Relaxed structures from a DFT study of a free-standing 0.47 nm thick (110) film of Nb (Im-3m); 2 atomic layers

They can include metastable forms, forms that only their symmetry keeps from distorting, and reference structures, such as a clean host or a free molecule. Many lattices were held, and may come from another functional.

A film (2 Nb atoms), relaxed in PBEsol:
2
Lattice="2.8751 0 0 -0.9584 2.7107 0 0 0 17.3" pbc="T T F"
Nb 0.958 1.355 7.611
Nb 0 0 9.689

A film (2 Nb atoms), relaxed in r2SCAN:
2
Lattice="2.8751 0 0 -0.9584 2.7107 0 0 0 17.3" pbc="T T F"
Nb 0.958 1.355 7.582
Nb 0 0 9.718
